Relaxed surfaces of Sc5Zn2Sb (I4/mcm)

Miller indices refer to the conventional cell with roughly a = 7.5 Å, c = 12.0 Å. A slab's termination, or an adsorbate's site, needn't be the most stable one. Unless it was free, the lattice is the bulk crystal's, which may come from another functional.

A (100) slab (6 Sb, 30 Sc and 12 Zn atoms), relaxed in r2SCAN+rVV10:
48
Lattice="7.4742 0 0 0 12.0023 0 0 0 24.6998" pbc="T T F"
Zn 4.571 0 7.624
Sc 2.474 1.836 7.637
Sc 5 4.166 7.637
Zn 2.903 6.001 7.624
Sc 5 7.837 7.637
Sc 2.474 10.167 7.637
Sc 7.279 0 8.494
Sc 0.195 6.001 8.494
Sb 0 3.001 8.626
Sb 0 9.002 8.626
Zn 2.59 0 9.63
Zn 4.884 6.001 9.63
Sc 4.834 1.711 9.802
Sc 2.64 4.29 9.802
Sc 2.64 7.712 9.802
Sc 4.834 10.291 9.802
Sc 1.149 1.754 11.17
Sc 6.325 4.247 11.17
Sc 6.325 7.756 11.17
Sc 1.149 10.248 11.17
Zn 6.448 0 11.316
Zn 1.026 6.001 11.316
Sc 3.737 0 12.35
Sb 3.737 3.001 12.35
Sc 3.737 6.001 12.35
Sb 3.737 9.002 12.35
Zn 1.026 0 13.384
Zn 6.448 6.001 13.384
Sc 6.325 1.754 13.53
Sc 1.149 4.247 13.53
Sc 1.149 7.756 13.53
Sc 6.325 10.248 13.53
Sc 2.64 1.711 14.898
Sc 4.834 4.29 14.898
Sc 4.834 7.712 14.898
Sc 2.64 10.291 14.898
Zn 4.884 0 15.07
Zn 2.59 6.001 15.07
Sb 0 3.001 16.074
Sb 0 9.002 16.074
Sc 0.195 0 16.205
Sc 7.279 6.001 16.205
Zn 2.903 0 17.076
Sc 5 1.836 17.063
Sc 2.474 4.166 17.063
Zn 4.571 6.001 17.076
Sc 2.474 7.837 17.063
Sc 5 10.167 17.063

A (100) slab with Sb3Sc5 beyond the crystal's formula (14 Sb, 60 Sc and 22 Zn atoms), relaxed in r2SCAN+rVV10:
96
Lattice="12.0023 0 0 0 14.9484 0 0 0 24.6998" pbc="T T F"
Sb 6.001 12.016 7.375
Sc 4.19 2.432 7.631
Sc 7.812 2.432 7.631
Zn 0 2.875 7.633
Zn 6.001 4.554 7.62
Sc 1.845 4.951 7.634
Sc 10.157 4.951 7.634
Sc 4.008 9.904 7.626
Sc 7.994 9.904 7.626
Zn 0 10.319 7.561
Sc 1.715 12.485 7.612
Sc 10.287 12.485 7.612
Sc 0 0.18 8.493
Sc 6.001 7.268 8.451
Sc 0 7.63 8.497
Sb 2.996 7.427 8.612
Sb 9.006 7.427 8.612
Sc 6.001 14.776 8.557
Sb 3.004 14.902 8.636
Sb 8.998 14.902 8.636
Zn 0 4.854 9.624
Zn 6.001 10.07 9.551
Zn 6.001 2.571 9.656
Zn 0 12.358 9.685
Sc 1.725 2.612 9.809
Sc 10.277 2.612 9.809
Sc 4.299 4.806 9.795
Sc 7.703 4.806 9.795
Sc 1.675 10.117 9.787
Sc 10.328 10.117 9.787
Sc 4.236 12.298 9.828
Sc 7.766 12.298 9.828
Sc 4.235 8.645 11.126
Sc 7.767 8.645 11.126
Sc 4.248 1.131 11.198
Sc 7.754 1.131 11.198
Sc 1.757 6.303 11.161
Sc 10.246 6.303 11.161
Sc 1.746 13.815 11.205
Sc 10.256 13.815 11.205
Zn 0 1.028 11.329
Zn 6.001 6.481 11.279
Zn 0 8.483 11.297
Zn 6.001 13.876 11.351
Sc 0 3.737 12.35
Sb 3.006 3.737 12.35
Sc 6.001 3.737 12.35
Sb 8.996 3.737 12.35
Sc 0 11.211 12.35
Sb 2.988 11.211 12.35
Sc 6.001 11.211 12.35
Sb 9.014 11.211 12.35
Zn 6.001 8.547 13.349
Zn 6.001 0.993 13.421
Zn 0 6.446 13.371
Zn 0 13.94 13.403
Sc 1.757 1.172 13.538
Sc 10.246 1.172 13.538
Sc 4.248 6.343 13.502
Sc 7.754 6.343 13.502
Sc 1.746 8.608 13.495
Sc 10.256 8.608 13.495
Sc 4.235 13.777 13.573
Sc 7.767 13.777 13.573
Sc 4.299 2.668 14.905
Sc 7.703 2.668 14.905
Sc 1.725 4.863 14.891
Sc 10.277 4.863 14.891
Sc 4.236 10.124 14.872
Sc 7.766 10.124 14.872
Sc 1.675 12.305 14.912
Sc 10.328 12.305 14.912
Zn 6.001 4.903 15.044
Zn 0 10.064 15.015
Zn 0 2.62 15.076
Zn 6.001 12.352 15.148
Sb 2.996 0.047 16.088
Sb 9.006 0.047 16.088
Sb 3.004 7.52 16.064
Sb 8.998 7.52 16.064
Sc 6.001 7.647 16.143
Sc 6.001 0.206 16.249
Sc 0 7.294 16.206
Sc 0 14.793 16.202
Sc 1.845 2.523 17.066
Sc 10.157 2.523 17.066
Zn 6.001 2.92 17.08
Zn 0 4.599 17.067
Sc 4.19 5.042 17.069
Sc 7.812 5.042 17.069
Sc 1.715 9.937 17.088
Sc 10.287 9.937 17.088
Zn 0 12.103 17.138
Sc 4.008 12.519 17.074
Sc 7.994 12.519 17.074
Sb 6.001 10.406 17.324

A (100) slab with SbSc5 beyond the crystal's formula (12 Sb, 60 Sc and 22 Zn atoms), relaxed in r2SCAN+rVV10:
94
Lattice="12.0023 0 0 0 14.9484 0 0 0 24.6998" pbc="T T F"
Sc 4.203 2.44 7.638
Sc 7.8 2.44 7.638
Zn 0 2.918 7.632
Zn 6.001 4.583 7.613
Sc 1.879 4.986 7.645
Sc 10.123 4.986 7.645
Zn 0 10.324 7.602
Sc 1.728 12.477 7.62
Sc 10.274 12.477 7.62
Sc 4.174 9.992 7.728
Sc 7.828 9.992 7.728
Sc 6.001 7.326 8.442
Sc 0 0.203 8.484
Sc 0 7.644 8.509
Sc 6.001 14.768 8.52
Sb 3.008 7.483 8.616
Sb 8.994 7.483 8.616
Sb 3.014 14.896 8.613
Sb 8.988 14.896 8.613
Zn 0 4.877 9.612
Zn 6.001 2.582 9.659
Zn 6.001 10.104 9.655
Zn 0 12.352 9.679
Sc 1.727 2.634 9.798
Sc 10.276 2.634 9.798
Sc 4.305 4.836 9.797
Sc 7.697 4.836 9.797
Sc 1.701 10.121 9.794
Sc 10.301 10.121 9.794
Sc 4.262 12.309 9.835
Sc 7.74 12.309 9.835
Sc 4.238 1.133 11.173
Sc 7.764 1.133 11.173
Sc 1.756 6.311 11.163
Sc 10.247 6.311 11.163
Sc 4.231 8.626 11.165
Sc 7.772 8.626 11.165
Sc 1.746 13.813 11.186
Sc 10.256 13.813 11.186
Zn 0 1.035 11.309
Zn 6.001 6.466 11.311
Zn 0 8.494 11.304
Zn 6.001 13.902 11.321
Sc 0 3.737 12.35
Sb 3.004 3.737 12.35
Sc 6.001 3.737 12.35
Sb 8.998 3.737 12.35
Sc 0 11.211 12.35
Sb 2.989 11.211 12.35
Sc 6.001 11.211 12.35
Sb 9.013 11.211 12.35
Zn 6.001 1.008 13.388
Zn 0 6.439 13.391
Zn 6.001 8.52 13.379
Zn 0 13.929 13.396
Sc 1.756 1.163 13.537
Sc 10.247 1.163 13.537
Sc 4.238 6.341 13.527
Sc 7.764 6.341 13.527
Sc 1.746 8.61 13.513
Sc 10.256 8.61 13.513
Sc 4.231 13.797 13.535
Sc 7.772 13.797 13.535
Sc 4.305 2.638 14.902
Sc 7.697 2.638 14.902
Sc 1.727 4.84 14.902
Sc 10.276 4.84 14.902
Sc 4.262 10.113 14.865
Sc 7.74 10.113 14.865
Sc 1.701 12.301 14.906
Sc 10.301 12.301 14.906
Zn 6.001 4.892 15.041
Zn 0 10.071 15.021
Zn 6.001 12.319 15.045
Zn 0 2.597 15.087
Sb 3.014 7.527 16.087
Sb 8.988 7.527 16.087
Sb 3.008 14.94 16.084
Sb 8.994 14.94 16.084
Sc 0 7.271 16.216
Sc 6.001 7.654 16.179
Sc 0 14.778 16.191
Sc 6.001 0.148 16.257
Sc 4.174 12.431 16.972
Sc 7.828 12.431 16.972
Sc 1.879 2.488 17.055
Sc 10.123 2.488 17.055
Zn 6.001 2.891 17.087
Zn 0 4.556 17.068
Sc 4.203 5.035 17.062
Sc 7.8 5.035 17.062
Sc 1.728 9.945 17.08
Sc 10.274 9.945 17.08
Zn 0 12.099 17.097

A (100) slab with Sb3Sc5 beyond the crystal's formula (8 Sb, 30 Sc and 10 Zn atoms), relaxed in r2SCAN+rVV10:
48
Lattice="7.4742 0 0 0 12.0023 0 0 0 24.6998" pbc="T T F"
Sb 2.932 6.001 7.345
Zn 4.648 0 7.573
Sc 2.509 1.736 7.612
Sc 5.087 4.062 7.615
Sc 5.087 7.94 7.615
Sc 2.509 10.266 7.612
Sc 7.329 0 8.497
Sc 0.19 6.001 8.512
Sb 0.084 2.998 8.623
Sb 0.084 9.004 8.623
Zn 4.908 6.001 9.596
Zn 2.619 0 9.672
Sc 4.856 1.695 9.792
Sc 2.675 4.256 9.819
Sc 2.675 7.746 9.819
Sc 4.856 10.308 9.792
Sc 1.157 1.75 11.192
Sc 6.328 4.235 11.16
Sc 6.328 7.767 11.16
Sc 1.157 10.253 11.192
Zn 6.461 0 11.31
Zn 1.044 6.001 11.308
Sc 3.737 0 12.35
Sb 3.737 2.994 12.35
Sc 3.737 6.001 12.35
Sb 3.737 9.009 12.35
Zn 1.013 0 13.39
Zn 6.431 6.001 13.392
Sc 6.318 1.75 13.508
Sc 1.146 4.235 13.54
Sc 1.146 7.767 13.54
Sc 6.318 10.253 13.508
Sc 2.618 1.695 14.908
Sc 4.8 4.256 14.881
Sc 4.8 7.746 14.881
Sc 2.618 10.308 14.908
Zn 4.856 0 15.028
Zn 2.567 6.001 15.104
Sb 7.391 2.998 16.076
Sb 7.391 9.004 16.076
Sc 0.145 0 16.202
Sc 7.284 6.001 16.188
Zn 2.826 0 17.127
Sc 4.965 1.736 17.088
Sc 2.388 4.062 17.085
Sc 2.388 7.94 17.085
Sc 4.965 10.266 17.088
Sb 4.542 6.001 17.355

A (100) slab with SbSc7 beyond the crystal's formula (12 Sb, 62 Sc and 22 Zn atoms), relaxed in r2SCAN+rVV10:
96
Lattice="12.0023 0 0 0 14.9484 0 0 0 24.6998" pbc="T T F"
Sc 6.001 12.315 7.034
Sc 4.17 2.449 7.639
Sc 7.832 2.449 7.639
Zn 0 2.85 7.614
Zn 6.001 4.55 7.637
Sc 1.821 4.963 7.627
Sc 10.181 4.963 7.627
Sc 4.121 9.886 7.632
Sc 7.882 9.886 7.632
Sc 1.956 12.398 7.626
Sc 10.047 12.398 7.626
Zn 0 10.375 7.664
Sc 6.001 7.267 8.447
Sc 0 0.142 8.53
Sc 0 7.662 8.49
Sb 2.988 7.42 8.629
Sb 9.014 7.42 8.629
Sb 3.014 14.911 8.621
Sb 8.988 14.911 8.621
Sc 6.001 14.901 8.801
Zn 6.001 10.084 9.549
Zn 0 4.864 9.632
Zn 0 12.345 9.575
Zn 6.001 2.634 9.666
Sc 4.351 12.28 9.724
Sc 7.652 12.28 9.724
Sc 1.701 2.616 9.797
Sc 10.302 2.616 9.797
Sc 4.273 4.839 9.807
Sc 7.729 4.839 9.807
Sc 1.713 10.09 9.829
Sc 10.289 10.09 9.829
Sc 4.258 8.629 11.121
Sc 7.744 8.629 11.121
Sc 4.226 1.179 11.216
Sc 7.777 1.179 11.216
Sc 1.74 6.332 11.173
Sc 10.263 6.332 11.173
Sc 1.778 13.761 11.155
Sc 10.224 13.761 11.155
Zn 0 0.994 11.314
Zn 6.001 6.45 11.286
Zn 0 8.494 11.342
Zn 6.001 13.923 11.409
Sc 0 3.737 12.35
Sb 2.986 3.737 12.35
Sc 6.001 3.737 12.35
Sb 9.016 3.737 12.35
Sc 0 11.211 12.35
Sb 3.024 11.211 12.35
Sc 6.001 11.211 12.35
Sb 8.979 11.211 12.35
Zn 6.001 8.499 13.291
Zn 6.001 1.024 13.414
Zn 0 6.48 13.385
Zn 0 13.929 13.358
Sc 1.74 1.143 13.527
Sc 10.263 1.143 13.527
Sc 4.226 6.296 13.484
Sc 7.777 6.296 13.484
Sc 1.778 8.661 13.545
Sc 10.224 8.661 13.545
Sc 4.258 13.794 13.578
Sc 7.744 13.794 13.578
Sc 4.273 2.636 14.892
Sc 7.729 2.636 14.892
Sc 1.701 4.858 14.902
Sc 10.302 4.858 14.902
Sc 1.713 12.332 14.871
Sc 10.289 12.332 14.871
Zn 6.001 4.84 15.034
Sc 4.351 10.142 14.975
Sc 7.652 10.142 14.975
Zn 0 2.61 15.068
Zn 0 10.077 15.124
Zn 6.001 12.338 15.151
Sc 6.001 7.522 15.899
Sb 2.988 0.054 16.07
Sb 9.014 0.054 16.07
Sb 3.014 7.511 16.079
Sb 8.988 7.511 16.079
Sc 0 7.332 16.17
Sc 0 14.761 16.21
Sc 6.001 0.207 16.253
Zn 0 12.048 17.036
Sc 1.821 2.511 17.072
Sc 10.181 2.511 17.072
Zn 6.001 2.924 17.063
Zn 0 4.624 17.086
Sc 4.17 5.026 17.061
Sc 7.832 5.026 17.061
Sc 1.956 10.024 17.074
Sc 10.047 10.024 17.074
Sc 4.121 12.536 17.068
Sc 7.882 12.536 17.068
Sc 6.001 10.108 17.666

A (100) slab with SbSc5 beyond the crystal's formula (6 Sb, 30 Sc and 10 Zn atoms), relaxed in r2SCAN+rVV10:
46
Lattice="7.4742 0 0 0 12.0023 0 0 0 24.6998" pbc="T T F"
Zn 4.615 0 7.61
Sc 2.487 1.755 7.63
Sc 2.487 10.247 7.63
Sc 4.993 4.188 7.739
Sc 4.993 7.814 7.739
Sc 7.296 0 8.506
Sc 0.134 6.001 8.455
Sb 0.048 3.021 8.601
Sb 0.048 8.982 8.601
Zn 2.607 0 9.672
Zn 4.859 6.001 9.68
Sc 4.835 1.713 9.798
Sc 2.636 4.281 9.822
Sc 2.636 7.721 9.822
Sc 4.835 10.289 9.798
Sc 1.152 1.752 11.181
Sc 6.34 4.224 11.166
Sc 6.34 7.778 11.166
Sc 1.152 10.25 11.181
Zn 6.453 0 11.305
Zn 1.031 6.001 11.318
Sc 3.737 0 12.35
Sb 3.737 2.995 12.35
Sc 3.737 6.001 12.35
Sb 3.737 9.008 12.35
Zn 1.021 0 13.395
Zn 6.443 6.001 13.382
Sc 6.323 1.752 13.519
Sc 1.134 4.224 13.534
Sc 1.134 7.778 13.534
Sc 6.323 10.25 13.519
Sc 2.639 1.713 14.902
Sc 4.838 4.281 14.877
Sc 4.838 7.721 14.877
Sc 2.639 10.289 14.902
Zn 4.867 0 15.028
Zn 2.615 6.001 15.02
Sb 7.426 3.021 16.099
Sb 7.426 8.982 16.099
Sc 0.178 0 16.194
Sc 7.34 6.001 16.245
Sc 2.481 4.188 16.96
Sc 2.481 7.814 16.96
Zn 2.859 0 17.09
Sc 4.987 1.755 17.07
Sc 4.987 10.247 17.07

A (100) slab with Sb9Sc15 beyond the crystal's formula (18 Sb, 60 Sc and 18 Zn atoms), relaxed in r2SCAN+rVV10:
96
Lattice="12.0023 0 0 0 14.9484 0 0 0 24.6998" pbc="T T F"
Sb 6.001 12.306 7.072
Sb 6.001 4.618 7.383
Sb 0 10.408 7.388
Sc 4.011 2.514 7.618
Sc 7.991 2.514 7.618
Zn 0 2.882 7.554
Sc 1.702 5.075 7.611
Sc 10.301 5.075 7.611
Sc 2.023 12.482 7.635
Sc 9.979 12.482 7.635
Sc 4.362 9.929 7.659
Sc 7.641 9.929 7.659
Sc 0 0.171 8.445
Sc 6.001 14.843 8.421
Sb 3.002 0.023 8.588
Sb 9 0.023 8.588
Sc 6.001 7.346 8.589
Sb 3.002 7.504 8.647
Sb 9.001 7.504 8.647
Sc 0 7.656 8.595
Zn 0 12.327 9.533
Zn 6.001 2.648 9.561
Zn 0 4.916 9.704
Sc 1.667 2.679 9.775
Sc 10.335 2.679 9.775
Sc 4.215 4.872 9.837
Sc 7.787 4.872 9.837
Zn 6.001 9.964 9.824
Sc 1.804 10.141 9.818
Sc 10.198 10.141 9.818
Sc 4.38 12.295 9.771
Sc 7.623 12.295 9.771
Sc 4.227 1.199 11.119
Sc 7.775 1.199 11.119
Sc 1.775 13.747 11.093
Sc 10.227 13.747 11.093
Zn 0 0.973 11.246
Sc 1.737 6.363 11.243
Sc 10.266 6.363 11.243
Zn 6.001 13.975 11.231
Sc 4.223 8.567 11.282
Sc 7.78 8.567 11.282
Zn 6.001 6.403 11.374
Zn 0 8.563 11.368
Sc 0 3.737 12.35
Sb 2.98 3.737 12.35
Sc 6.001 3.737 12.35
Sb 9.023 3.737 12.35
Sc 0 11.211 12.35
Sb 3.017 11.211 12.35
Sc 6.001 11.211 12.35
Sb 8.986 11.211 12.35
Zn 6.001 1.071 13.326
Zn 0 13.86 13.332
Sc 4.223 13.856 13.417
Sc 7.78 13.856 13.417
Sc 1.737 1.112 13.456
Sc 10.266 1.112 13.456
Zn 0 6.501 13.454
Zn 6.001 8.447 13.469
Sc 4.227 6.275 13.58
Sc 7.775 6.275 13.58
Sc 1.775 8.676 13.607
Sc 10.227 8.676 13.607
Sc 4.215 2.603 14.862
Sc 7.787 2.603 14.862
Sc 1.667 4.795 14.925
Sc 10.335 4.795 14.925
Sc 4.38 10.128 14.929
Sc 7.623 10.128 14.929
Sc 1.804 12.282 14.881
Sc 10.198 12.282 14.881
Zn 6.001 12.458 14.876
Zn 0 2.558 14.995
Zn 6.001 4.826 15.138
Zn 0 10.096 15.167
Sc 6.001 0.128 16.111
Sb 3.002 7.451 16.112
Sb 9 7.451 16.112
Sc 0 14.767 16.105
Sb 3.002 14.919 16.053
Sb 9.001 14.919 16.053
Sc 0 7.303 16.254
Sc 6.001 7.58 16.279
Sc 4.362 12.493 17.04
Sc 7.641 12.493 17.04
Sc 1.702 2.4 17.089
Sc 10.301 2.4 17.089
Zn 0 4.592 17.145
Sc 4.011 4.961 17.081
Sc 7.991 4.961 17.081
Sc 2.023 9.941 17.065
Sc 9.979 9.941 17.065
Sb 6.001 2.856 17.317
Sb 0 12.014 17.312
Sb 6.001 10.116 17.627

A (100) slab with Sb6Sc10 beyond the crystal's formula (10 Sb, 30 Sc and 8 Zn atoms), relaxed in r2SCAN+rVV10:
48
Lattice="7.4742 0 0 0 12.0023 0 0 0 24.6998" pbc="T T F"
Sb 4.762 0 7.183
Sb 2.713 6.001 7.183
Sc 2.469 1.76 7.63
Sc 5.005 4.241 7.63
Sc 5.005 7.761 7.63
Sc 2.469 10.242 7.63
Sc 7.352 0 8.487
Sc 0.122 6.001 8.487
Sb 0 3.001 8.603
Sb 0 9.002 8.603
Zn 2.537 0 9.733
Zn 4.937 6.001 9.733
Sc 4.827 1.701 9.787
Sc 2.648 4.3 9.787
Sc 2.648 7.702 9.787
Sc 4.827 10.301 9.787
Sc 1.135 1.785 11.202
Sc 6.339 4.216 11.202
Sc 6.339 7.786 11.202
Sc 1.135 10.217 11.202
Zn 6.445 0 11.295
Zn 1.029 6.001 11.295
Sc 3.737 0 12.35
Sb 3.737 3.001 12.35
Sc 3.737 6.001 12.35
Sb 3.737 9.002 12.35
Zn 1.029 0 13.405
Zn 6.445 6.001 13.405
Sc 6.339 1.785 13.498
Sc 1.135 4.216 13.498
Sc 1.135 7.786 13.498
Sc 6.339 10.217 13.498
Sc 2.648 1.701 14.913
Sc 4.827 4.3 14.913
Sc 4.827 7.702 14.913
Sc 2.648 10.301 14.913
Zn 4.937 0 14.967
Zn 2.537 6.001 14.967
Sb 0 3.001 16.097
Sb 0 9.002 16.097
Sc 0.122 0 16.213
Sc 7.352 6.001 16.213
Sc 5.005 1.76 17.07
Sc 2.469 4.241 17.07
Sc 2.469 7.761 17.07
Sc 5.005 10.242 17.07
Sb 2.713 0 17.517
Sb 4.762 6.001 17.517

A (100) slab with Sb3Sc15 beyond the crystal's formula (12 Sb, 60 Sc and 18 Zn atoms), relaxed in r2SCAN+rVV10:
90
Lattice="12.0023 0 0 0 14.9484 0 0 0 24.6998" pbc="T T F"
Zn 0 2.852 7.596
Sc 1.725 5.025 7.634
Sc 10.278 5.025 7.634
Sc 4.16 2.477 7.735
Sc 7.842 2.477 7.735
Sc 4.273 9.965 7.742
Sc 7.729 9.965 7.742
Sc 1.751 12.403 7.729
Sc 10.251 12.403 7.729
Sc 6.001 14.809 8.441
Sc 0 0.137 8.463
Sc 6.001 7.33 8.475
Sc 0 7.657 8.508
Sb 3.006 7.48 8.599
Sb 8.996 7.48 8.599
Sb 3.012 14.884 8.583
Sb 8.99 14.884 8.583
Zn 6.001 2.621 9.65
Zn 0 4.883 9.694
Zn 6.001 10.078 9.736
Zn 0 12.317 9.706
Sc 1.698 2.64 9.79
Sc 10.304 2.64 9.79
Sc 4.271 4.838 9.815
Sc 7.731 4.838 9.815
Sc 1.732 10.106 9.832
Sc 10.271 10.106 9.832
Sc 4.294 12.306 9.819
Sc 7.708 12.306 9.819
Sc 4.222 1.147 11.148
Sc 7.78 1.147 11.148
Sc 1.762 6.337 11.183
Sc 10.24 6.337 11.183
Sc 4.23 8.596 11.19
Sc 7.772 8.596 11.19
Sc 1.77 13.797 11.175
Sc 10.232 13.797 11.175
Zn 0 1.01 11.298
Zn 6.001 6.427 11.318
Zn 0 8.509 11.307
Zn 6.001 13.93 11.293
Sc 0 3.737 12.35
Sb 2.994 3.737 12.35
Sc 6.001 3.737 12.35
Sb 9.009 3.737 12.35
Sc 0 11.211 12.35
Sb 3.003 11.211 12.35
Sc 6.001 11.211 12.35
Sb 8.999 11.211 12.35
Zn 6.001 1.047 13.381
Zn 0 6.464 13.402
Zn 6.001 8.492 13.407
Zn 0 13.913 13.393
Sc 1.762 1.137 13.517
Sc 10.24 1.137 13.517
Sc 1.77 8.626 13.525
Sc 10.232 8.626 13.525
Sc 4.23 13.826 13.51
Sc 7.772 13.826 13.51
Sc 4.222 6.327 13.551
Sc 7.78 6.327 13.551
Sc 4.271 2.636 14.885
Sc 7.731 2.636 14.885
Sc 1.698 4.835 14.91
Sc 10.304 4.835 14.91
Sc 4.294 10.117 14.881
Sc 7.708 10.117 14.881
Sc 1.732 12.317 14.868
Sc 10.271 12.317 14.868
Zn 0 2.591 15.006
Zn 0 10.105 14.993
Zn 6.001 12.344 14.964
Zn 6.001 4.854 15.05
Sb 3.012 7.539 16.117
Sb 8.99 7.539 16.117
Sb 3.006 14.943 16.101
Sb 8.996 14.943 16.101
Sc 6.001 0.144 16.225
Sc 0 7.337 16.236
Sc 0 14.765 16.192
Sc 6.001 7.614 16.259
Sc 4.16 4.997 16.965
Sc 7.842 4.997 16.965
Sc 1.751 10.02 16.971
Sc 10.251 10.02 16.971
Sc 4.273 12.457 16.958
Sc 7.729 12.457 16.958
Sc 1.725 2.45 17.065
Sc 10.278 2.45 17.065
Zn 0 4.622 17.103

A (100) slab with SbSc7 beyond the crystal's formula (6 Sb, 32 Sc and 10 Zn atoms), relaxed in r2SCAN+rVV10:
48
Lattice="7.4742 0 0 0 12.0023 0 0 0 24.6998" pbc="T T F"
Sc 2.681 6.001 7.045
Sc 2.597 1.933 7.618
Sc 5.096 4.105 7.637
Sc 5.096 7.897 7.637
Sc 2.597 10.07 7.618
Zn 4.634 0 7.653
Sc 7.34 0 8.524
Sb 0.098 2.998 8.621
Sb 0.098 9.004 8.621
Sc 0.059 6.001 8.748
Zn 2.628 0 9.582
Zn 4.828 6.001 9.574
Sc 2.673 4.332 9.729
Sc 2.673 7.67 9.729
Sc 4.888 1.698 9.829
Sc 4.888 10.304 9.829
Sc 1.182 1.766 11.16
Sc 6.293 4.242 11.165
Sc 6.293 7.761 11.165
Sc 1.182 10.236 11.16
Zn 6.492 0 11.343
Zn 1.025 6.001 11.371
Sc 3.737 0 12.35
Sb 3.737 3.01 12.35
Sc 3.737 6.001 12.35
Sb 3.737 8.992 12.35
Zn 6.449 6.001 13.329
Zn 0.982 0 13.357
Sc 6.292 1.766 13.54
Sc 1.181 4.242 13.535
Sc 1.181 7.761 13.535
Sc 6.292 10.236 13.54
Sc 2.586 1.698 14.87
Sc 2.586 10.304 14.87
Sc 4.801 4.332 14.971
Sc 4.801 7.67 14.971
Zn 4.846 0 15.118
Zn 2.647 6.001 15.126
Sc 7.415 6.001 15.952
Sb 7.376 2.998 16.079
Sb 7.376 9.004 16.079
Sc 0.134 0 16.175
Zn 2.84 0 17.047
Sc 4.877 1.933 17.082
Sc 2.378 4.105 17.062
Sc 2.378 7.897 17.062
Sc 4.877 10.07 17.082
Sc 4.793 6.001 17.655

A (100) slab with Sc8 beyond the crystal's formula (12 Sb, 68 Sc and 24 Zn atoms), relaxed in r2SCAN+rVV10:
104
Lattice="12.0023 0 0 0 14.9484 0 0 0 27.5228" pbc="T T F"
Sc 1.653 2.766 7.834
Sc 10.349 2.766 7.834
Sc 4.348 4.709 7.834
Sc 7.654 4.709 7.834
Sc 3.942 8.528 8.93
Sc 8.06 8.528 8.93
Sc 2.059 13.894 8.93
Sc 9.943 13.894 8.93
Zn 0 0.907 8.958
Sc 4.346 1.432 8.951
Sc 7.656 1.432 8.951
Sc 1.655 6.042 8.951
Sc 10.348 6.042 8.951
Zn 6.001 6.567 8.958
Zn 0 8.316 8.985
Zn 6.001 14.106 8.985
Sc 0 11.049 9.765
Sb 3.001 11.211 9.77
Sb 9.002 11.211 9.77
Sc 6.001 11.374 9.765
Sb 3.001 3.737 10.287
Sb 9.002 3.737 10.287
Sc 0 3.639 10.377
Sc 6.001 3.835 10.377
Zn 6.001 8.525 10.775
Zn 0 13.898 10.775
Sc 1.791 1.092 11.173
Zn 6.001 1.133 11.166
Sc 10.211 1.092 11.173
Zn 0 6.341 11.166
Sc 4.21 6.382 11.173
Sc 7.792 6.382 11.173
Sc 1.664 8.568 11.163
Sc 10.338 8.568 11.163
Sc 4.337 13.854 11.163
Sc 7.665 13.854 11.163
Sc 4.256 9.998 12.338
Sc 7.747 9.998 12.338
Sc 1.745 12.424 12.338
Sc 10.257 12.424 12.338
Zn 0 10.254 12.577
Zn 6.001 12.169 12.577
Sc 4.241 2.595 12.809
Sc 7.761 2.595 12.809
Sc 1.76 4.879 12.809
Sc 10.242 4.879 12.809
Zn 0 2.672 12.957
Zn 6.001 4.802 12.957
Sc 0 0 13.761
Sb 2.993 0 13.761
Sc 6.001 0 13.761
Sb 9.009 0 13.761
Sc 0 7.474 13.761
Sb 3.008 7.474 13.761
Sc 6.001 7.474 13.761
Sb 8.994 7.474 13.761
Zn 6.001 10.147 14.565
Zn 0 12.276 14.565
Sc 1.76 10.07 14.714
Sc 10.242 10.07 14.714
Sc 4.241 12.353 14.714
Sc 7.761 12.353 14.714
Zn 6.001 2.78 14.945
Zn 0 4.694 14.945
Sc 1.745 2.524 15.185
Sc 10.257 2.524 15.185
Sc 4.256 4.95 15.185
Sc 7.747 4.95 15.185
Sc 4.21 8.566 16.35
Sc 7.792 8.566 16.35
Sc 1.791 13.857 16.35
Sc 10.211 13.857 16.35
Sc 4.337 1.094 16.36
Sc 7.665 1.094 16.36
Sc 1.664 6.38 16.36
Sc 10.338 6.38 16.36
Zn 0 8.608 16.357
Zn 6.001 13.815 16.357
Zn 0 1.051 16.747
Zn 6.001 6.423 16.747
Sc 6.001 11.113 17.145
Sc 0 11.309 17.145
Sb 3.001 11.211 17.235
Sb 9.002 11.211 17.235
Sc 6.001 3.574 17.758
Sb 3.001 3.737 17.753
Sb 9.002 3.737 17.753
Sc 0 3.9 17.758
Zn 6.001 0.842 18.538
Zn 0 6.632 18.538
Sc 2.059 1.054 18.593
Sc 9.943 1.054 18.593
Sc 3.942 6.42 18.593
Sc 8.06 6.42 18.593
Zn 6.001 8.381 18.564
Sc 1.655 8.907 18.572
Sc 10.348 8.907 18.572
Sc 4.346 13.516 18.572
Sc 7.656 13.516 18.572
Zn 0 14.042 18.564
Sc 4.348 10.24 19.689
Sc 7.654 10.24 19.689
Sc 1.653 12.183 19.689
Sc 10.349 12.183 19.689

A (100) slab with Sb2Sc10 beyond the crystal's formula (6 Sb, 30 Sc and 8 Zn atoms), relaxed in r2SCAN+rVV10:
44
Lattice="7.4742 0 0 0 12.0023 0 0 0 24.6998" pbc="T T F"
Sc 2.496 1.744 7.736
Sc 4.978 4.257 7.736
Sc 4.978 7.745 7.736
Sc 2.496 10.258 7.736
Sc 7.334 0 8.458
Sc 0.14 6.001 8.458
Sb 0 3.001 8.587
Sb 0 9.002 8.587
Zn 2.611 0 9.719
Zn 4.863 6.001 9.719
Sc 4.839 1.716 9.814
Sc 2.636 4.285 9.814
Sc 2.636 7.718 9.814
Sc 4.839 10.286 9.814
Sc 1.136 1.777 11.175
Sc 6.339 4.224 11.175
Sc 6.339 7.778 11.175
Sc 1.136 10.225 11.175
Zn 6.445 0 11.299
Zn 1.03 6.001 11.299
Sc 3.737 0 12.35
Sb 3.737 3.001 12.35
Sc 3.737 6.001 12.35
Sb 3.737 9.002 12.35
Zn 1.03 0 13.4
Zn 6.445 6.001 13.4
Sc 6.339 1.777 13.524
Sc 1.136 4.224 13.524
Sc 1.136 7.778 13.524
Sc 6.339 10.225 13.524
Sc 2.636 1.716 14.886
Sc 4.839 4.285 14.886
Sc 4.839 7.718 14.886
Sc 2.636 10.286 14.886
Zn 4.863 0 14.981
Zn 2.611 6.001 14.981
Sb 0 3.001 16.113
Sb 0 9.002 16.113
Sc 0.14 0 16.241
Sc 7.334 6.001 16.241
Sc 4.978 1.744 16.964
Sc 2.496 4.257 16.964
Sc 2.496 7.745 16.964
Sc 4.978 10.258 16.964
